Relaxed surfaces of LaYO3 (C2)

Miller indices refer to the conventional cell with roughly a = 15.5 Å, b = 10.9 Å, c = 11.0 Å, beta = 134.9°. A slab's termination, or an adsorbate's site, needn't be the most stable one. Unless it was free, the lattice is the bulk crystal's, which may come from another functional.

A (21-1) slab (32 La, 96 O and 32 Y atoms), relaxed in r2SCAN with the first 72 atoms held:
160
Lattice="15.537 0 0 7.7051 13.4961 0 0 0 27.4194" pbc="T T F"
O 1.984 3.232 11.257
O 0.267 0.402 11.457
O 8.112 6.693 11.495
O 17.295 10.085 11.485
O 14.095 3.471 11.561
O 11.604 6.689 11.614
O 15.612 6.979 11.581
Y 9.622 1.383 11.888
La 11.856 4.29 11.931
La 4.036 4.379 11.934
Y 15.951 4.749 11.924
La 13.51 8.144 11.93
Y 12.054 11.507 11.909
Y 6.035 1.209 12.129
Y 13.764 1.26 12.116
Y 17.687 7.906 12.111
Y 9.833 8.068 12.121
La 2.383 1.079 12.307
La 7.727 4.484 12.299
La 19.311 11.211 12.329
La 7.931 11.586 12.311
La 15.651 11.677 12.311
Y 6.262 7.835 12.356
O 19.767 8.828 12.661
O 7.974 9.272 12.743
O 21.26 12.528 12.672
O 11.646 2.039 12.829
O 11.581 9.449 12.758
O 17.884 5.738 12.854
O 5.686 5.746 12.998
O 10.175 12.201 12.992
O 17.663 12.901 12.976
O 7.895 2.135 13.137
O 4.297 2.307 13.173
O 13.62 12.628 13.254
O 15.521 4.699 14.165
O 12.033 4.683 14.275
O 13.826 7.776 14.258
O 14.016 1.417 14.382
O 9.743 7.739 14.429
O 17.415 8.125 14.375
O 8.026 4.909 14.63
O 1.812 1.096 14.657
O 6.317 7.978 14.734
O 15.871 11.2 14.667
O 19.363 11.196 14.787
O 7.835 11.486 14.753
Y 12.108 2.518 15.081
Y 17.381 5.89 15.06
La 19.615 8.797 15.103
La 11.795 8.886 15.107
Y 8.174 9.256 15.096
La 21.269 12.651 15.102
Y 13.794 5.716 15.301
Y 5.986 5.767 15.289
Y 9.909 12.413 15.283
Y 17.592 12.575 15.293
La 3.829 2.222 15.501
La 7.985 2.597 15.483
La 15.705 2.687 15.484
La 10.142 5.586 15.479
La 15.486 8.991 15.471
Y 14.022 12.342 15.528
O 5.777 3.539 15.845
O 11.99 13.335 15.833
O 8.028 0.283 15.915
O 11.635 0.459 15.931
O 3.869 6.546 16.001
O 10.107 10.245 16.027
O 17.717 3.912 16.149
O 10.229 3.212 16.164
O 13.445 10.253 16.171
O 19.754 9.06 8.026
O 7.857 9.238 8.01
O 21.502 12.293 7.965
O 9.728 12.497 8.229
O 6.065 5.824 8.277
O 17.437 12.335 8.326
O 7.885 2.437 8.406
O 3.834 2.204 8.486
O 15.863 2.253 8.46
O 15.681 9.376 8.488
O 14.027 12.473 8.516
O 9.564 5.535 8.558
La 5.751 3.604 8.693
La 11.799 13.322 8.728
Y 5.987 10.22 8.792
La 19.556 13.26 8.765
Y 8.178 0.249 8.874
Y 9.485 10.393 8.917
Y 4.379 7.106 8.982
La 7.868 7.151 9.036
La 17.863 10.089 9.001
La 7.693 13.464 8.972
Y 2.078 3.427 9.096
Y 9.788 3.421 9.067
Y 13.802 10.329 9.095
La 11.456 6.671 9.204
La 15.71 7.177 9.194
Y 14.123 3.264 9.358
O 12.082 4.281 9.378
O 13.438 7.979 9.458
O 15.762 4.829 9.558
O 3.73 4.916 9.601
O 10.167 1.288 9.717
O 11.672 10.996 9.691
O 13.426 1.235 9.858
O 17.896 7.665 9.858
O 9.974 8.365 9.855
O 7.815 11.161 10.015
O 19.763 11.323 9.987
O 5.884 8.139 10.149
O 7.774 0.219 11.034
O 6.063 3.264 11.019
O 4.28 0.174 11.063
O 9.672 3.637 11.226
O 13.98 10.378 11.251
O 15.645 6.636 16.34
O 13.668 3.644 16.382
O 12.066 6.794 16.385
O 7.732 9.164 17.292
O 19.731 9.244 17.405
O 21.625 12.341 17.427
O 6.269 5.87 17.518
O 9.662 12.688 17.523
O 17.481 12.22 17.553
O 15.995 2.175 17.783
O 15.762 9.436 17.795
O 7.776 2.513 17.934
O 9.559 5.535 17.853
O 3.879 2.161 18.001
O 14.119 12.505 18.009
Y 8.303 0.28 18.106
La 5.694 3.745 18.243
Y 9.607 10.348 18.247
La 11.799 13.21 18.232
Y 10.081 3.388 18.335
Y 17.612 3.686 18.315
Y 4.277 7.042 18.278
Y 13.677 10.174 18.337
La 19.572 13.409 18.422
Y 14.022 3.342 18.565
La 7.893 7.274 18.598
Y 6.009 10.233 18.583
La 11.654 6.715 18.711
La 15.724 7.07 18.686
La 17.998 10.086 18.653
La 7.66 13.399 18.69
O 11.705 11.015 18.834
O 12.014 4.306 18.944
O 3.808 4.92 18.876
O 10.051 1.293 18.993
O 15.734 4.719 19.01
O 13.567 8.062 19.026
O 9.995 8.265 18.971
O 17.852 7.773 19.071
O 13.632 1.305 19.154
O 5.908 8.119 19.363
O 7.891 11.186 19.367
O 19.77 11.311 19.436

A (10-1) slab (16 La, 48 O and 16 Y atoms), relaxed in r2SCAN:
80
Lattice="10.9545 0 0 0 11.0232 0 0 0 29.2076" pbc="T T F"
O 5.247 0.743 8.458
La 3.309 10.639 9.068
La 7.618 0.377 9.392
La 10.665 8.328 9.584
Y 5.095 2.573 9.81
O 6.727 3.856 10.228
O 8.876 9.775 10.312
O 9.196 1.556 10.385
O 1.381 7.055 10.365
O 6.451 7.378 10.502
O 3.428 1.178 10.564
O 4.02 9.443 10.639
O 0.975 9.885 10.598
O 3.789 3.963 10.82
O 9.558 7.102 11.004
O 6.384 1.208 11.099
La 5.52 5.656 11.468
Y 10.294 0.08 11.781
Y 7.925 2.86 11.8
La 0.151 5.661 11.827
Y 7.816 8.285 11.776
Y 2.473 8.323 11.884
Y 2.602 2.607 12.045
Y 4.831 10.914 12.105
O 1.01 1.181 12.841
O 9.362 4.323 12.802
O 3.846 6.862 12.887
O 6.48 9.782 12.987
O 9.02 1.385 13.246
O 6.434 3.868 13.215
O 1.451 4.128 13.218
O 3.981 1.581 13.339
O 6.794 6.964 13.322
O 0.94 7.294 13.299
O 9.638 9.517 13.266
O 3.585 9.628 13.476
La 10.691 2.746 14.228
Y 5.206 8.215 14.253
La 7.867 5.296 14.464
La 2.537 5.881 14.631
La 8.014 10.693 14.577
La 2.39 0.254 14.744
La 5.214 2.805 14.98
Y 10.683 8.359 14.955
O 9.062 6.946 15.732
O 9.459 3.969 15.868
O 4.16 7.056 15.941
O 6.417 9.28 15.909
O 1.317 9.61 15.885
O 6.928 1.423 15.99
O 0.957 1.682 15.993
O 3.543 4.165 15.962
O 1.003 6.792 16.22
O 9.324 9.712 16.321
O 3.885 1.228 16.406
O 6.487 4.369 16.366
Y 10.309 5.66 17.103
Y 8.08 2.944 17.163
Y 7.95 8.25 17.324
Y 2.448 2.69 17.408
Y 4.817 5.471 17.426
Y 2.338 8.289 17.432
La 5.628 10.913 17.381
La 0.043 10.918 17.74
O 0.907 4.342 18.109
O 4.081 9.472 18.204
O 9.266 1.588 18.387
O 8.905 4.372 18.643
O 6.453 6.689 18.61
O 9.497 7.131 18.569
O 0.974 9.196 18.706
O 3.719 3.995 18.823
O 6.858 9.518 18.842
O 3.399 6.799 18.896
O 1.25 1.695 18.98
Y 10.572 2.977 19.398
La 5.188 8.246 19.624
La 2.14 5.174 19.815
La 8.786 5.935 20.139
O 10.724 4.807 20.75

A (011) slab (32 La, 96 O and 32 Y atoms), relaxed in r2SCAN with the first 71 atoms held:
160
Lattice="15.537 0 0 -7.742 13.4749 0 0 0 27.3871" pbc="T T F"
O 9.706 1.484 11.247
O 1.809 0.902 11.349
O 5.358 8.064 11.347
O 2.019 7.925 11.388
O 11.186 4.414 11.508
O -4.303 11.71 11.55
O 3.836 4.829 11.645
O 5.254 1.293 11.662
O 7.587 4.506 11.658
La -0.222 2.11 11.927
Y 5.861 5.935 11.946
La 1.954 12.629 11.948
La 7.498 2.141 12.012
Y 3.375 2.546 11.951
Y 7.291 9.273 11.966
Y 1.719 5.762 12.139
Y 5.632 12.474 12.084
Y 9.448 5.767 12.191
Y -2.223 12.538 12.233
La -0.022 9.009 12.342
La 3.67 9.388 12.318
La 11.654 2.25 12.372
La -2.437 5.643 12.374
La -4.151 9.42 12.401
Y -6.335 12.332 12.383
O -0.321 6.67 12.725
O 1.466 3.575 12.753
O 11.209 7.081 12.818
O 7.721 7.179 12.767
O -1.95 10.333 12.789
O -0.148 13.35 12.928
O 9.147 10.044 13.048
O -1.866 3.424 13.148
O 1.639 10.56 13.078
O 15.095 0.052 13.169
O 5.722 10.411 13.17
O 3.861 13.415 13.212
O 3.848 2.439 14.176
O 5.525 5.575 14.175
O 7.455 2.513 14.337
O 1.928 5.987 14.424
O 9.568 5.405 14.526
O -2.42 12.567 14.525
O -5.758 12.429 14.566
O 11.198 2.739 14.727
O 3.408 8.918 14.686
O -2.524 5.796 14.839
O -0.19 9.009 14.836
O -3.941 9.332 14.823
Y 7.255 0.301 15.144
La 1.919 3.657 15.126
La 7.537 6.613 15.105
Y 11.134 7.049 15.129
Y -1.917 10.439 15.124
La -0.28 6.644 15.19
Y 5.596 3.503 15.261
Y 9.479 10.265 15.316
Y 13.278 3.567 15.411
Y 1.67 10.27 15.369
La 15.479 0.038 15.519
La 3.634 0.416 15.496
La 3.876 6.754 15.549
La 11.35 0.449 15.578
Y 9.166 3.36 15.56
La 5.322 10.146 15.551
O 9.226 8.078 15.931
O 7.438 11.174 15.903
O -0.057 11.682 15.944
O 13.551 1.361 15.966
O 3.432 11.584 15.996
O -0.184 4.378 16.106
O -3.934 6.912 7.986
O -2.148 10.052 7.986
O -0.256 6.87 8.071
O 13.311 3.499 8.331
O -5.954 10.388 8.281
O 9.752 3.365 8.442
O 15.354 0.056 8.526
O 11.645 0.298 8.532
O 1.925 9.978 8.519
O 5.287 10.252 8.528
O -4.348 13.452 8.483
O 3.54 7.207 8.62
Y 13.624 1.404 8.849
Y -2.11 7.948 8.785
La 9.817 8.126 8.821
La -0.191 10.959 8.783
La 7.491 11.151 8.788
Y -0.507 4.862 8.937
Y 3.466 11.509 8.877
La 11.506 4.838 9.017
Y 9.67 1.278 9.083
La -3.888 11.196 9.073
Y 1.67 1.148 9.173
La 7.862 4.464 9.233
Y 1.461 7.844 9.157
Y 5.463 8.117 9.184
La 5.262 1.055 9.274
La 3.622 5.013 9.269
O 7.398 2.131 9.484
O 5.88 5.812 9.55
O 3.463 2.62 9.611
O 1.476 12.609 9.566
O 0.074 2.68 9.651
O 7.574 8.824 9.746
O 1.444 5.496 9.919
O 9.378 6.037 9.919
O -0.402 9.029 10.008
O -1.803 12.408 9.981
O -2.024 5.893 10.052
O -3.951 8.913 10.056
O 13.306 1.07 11.014
O 3.886 11.434 11.024
O 7.472 11.491 11.117
O 9.124 1.049 16.194
O 1.569 1.59 16.209
O 5.889 7.963 16.28
O 5.69 1.456 16.37
O 3.818 4.45 16.418
O 7.315 4.539 16.366
O -3.946 6.88 17.341
O -2.251 10.101 17.34
O -0.349 7.04 17.446
O 13.032 3.568 17.645
O 1.838 9.903 17.631
O -5.893 10.522 17.59
O 9.764 3.383 17.728
O -4.428 13.432 17.841
O 3.463 7.279 17.874
O 7.584 13.451 18.046
O 11.666 0.379 18.053
O 5.179 10.34 18.1
Y 13.669 1.535 18.159
Y 3.281 11.557 18.167
La 7.499 11.054 18.321
Y 9.347 1.236 18.37
Y 1.64 1.432 18.39
Y -0.495 4.81 18.374
Y 5.572 7.983 18.443
La 9.684 8.107 18.392
La -0.233 11.11 18.42
Y 1.288 7.839 18.569
Y -2.16 7.984 18.599
La -3.825 11.159 18.647
La 5.331 1.184 18.731
La 7.674 4.498 18.71
La 11.448 4.991 18.658
La 3.546 4.915 18.777
O -0.095 2.668 18.905
O 1.529 12.597 18.935
O 7.496 8.87 18.996
O 7.492 2.157 19.106
O 3.405 2.572 19.1
O 1.437 5.67 19.141
O 5.722 5.861 19.059
O 9.349 5.913 19.199
O -1.996 12.503 19.22
O -2.112 5.903 19.394
O -3.975 8.998 19.435
O -0.337 9.003 19.431

A (001) slab (16 La, 48 O and 16 Y atoms), relaxed in r2SCAN with the first 33 atoms held:
80
Lattice="9.5176 0 0 -3.2134 8.9587 0 0 0 29.7882" pbc="T T F"
O 6.753 6.343 11.867
Y 5.94 1.689 11.982
Y -0.41 6.189 11.982
O 0.53 4.025 12.097
O 3.685 2.318 12.164
O -0.783 8.435 12.155
Y 6.356 8.543 12.25
O 6.782 3.135 13.526
O 3.819 5.102 13.594
La 3.144 7.454 13.642
O 0.687 1.135 13.767
Y 6.135 5.337 13.841
O 5.245 0.588 13.893
Y 2.978 0.875 13.901
La -0.387 3.244 14.121
O -1.075 5.591 14.081
O 5.499 7.514 14.166
La 5.958 2.118 15.622
O 3.527 2.178 15.723
O -0.889 8.497 15.667
O 2.319 6.827 15.844
La 9.509 0 15.883
La 3.173 4.522 15.883
O 5.632 4.496 15.923
O 0.847 4.064 16.044
O 8.286 2.041 16.1
La -0.029 6.332 16.145
La 3.172 0.739 17.646
O 5.204 7.721 17.6
O 5.614 0.884 17.686
Y -0.194 3.107 17.866
O -1.229 5.144 17.874
Y 2.941 7.585 17.926
La -0.383 6.657 7.96
O -0.809 2.333 8.088
O 5.152 3.763 8.109
O 6.838 6.711 8.114
La 0.038 0.076 8.175
La 3.075 4.559 8.209
O -0.739 8.814 8.268
La 6.439 1.831 8.402
O 1.883 6.508 8.36
O 4.156 8.624 8.499
O 2.054 3.269 9.755
La 6.296 5.217 9.781
O -0.725 5.377 9.861
Y 2.96 7.625 10.039
O 5.152 0.679 10.084
Y -0.214 3.1 10.1
O 3.924 5.504 10.155
La 2.827 1.008 10.324
O 0.372 0.862 10.382
O 7.042 2.938 10.407
Y 2.72 4.402 11.745
O 1.828 6.581 11.837
O 4.083 8.759 11.834
O 0.827 1.046 17.968
La 5.94 5.507 18.038
O 3.502 5.339 18.177
O 0.645 7.443 18.237
Y 5.905 8.926 19.527
O 3.639 1.953 19.617
O 8.22 2.114 19.61
O 0.924 4.253 19.677
Y 5.992 1.731 19.794
O 5.586 4.011 19.944
Y -0.409 6.154 19.871
O 6.847 6.804 19.937
O 3.648 8.499 19.925
Y 3.204 4.159 20.183
O 0.811 0.685 21.208
O 0.505 7.67 21.243
Y 3.022 0.971 21.449
Y 6.167 5.426 21.422
La 0.092 2.965 21.472
O 3.97 5.817 21.549
O -1.279 4.885 21.618
O 5.298 1.057 21.795
La 2.647 7.785 21.836
O 2.348 3.004 21.9
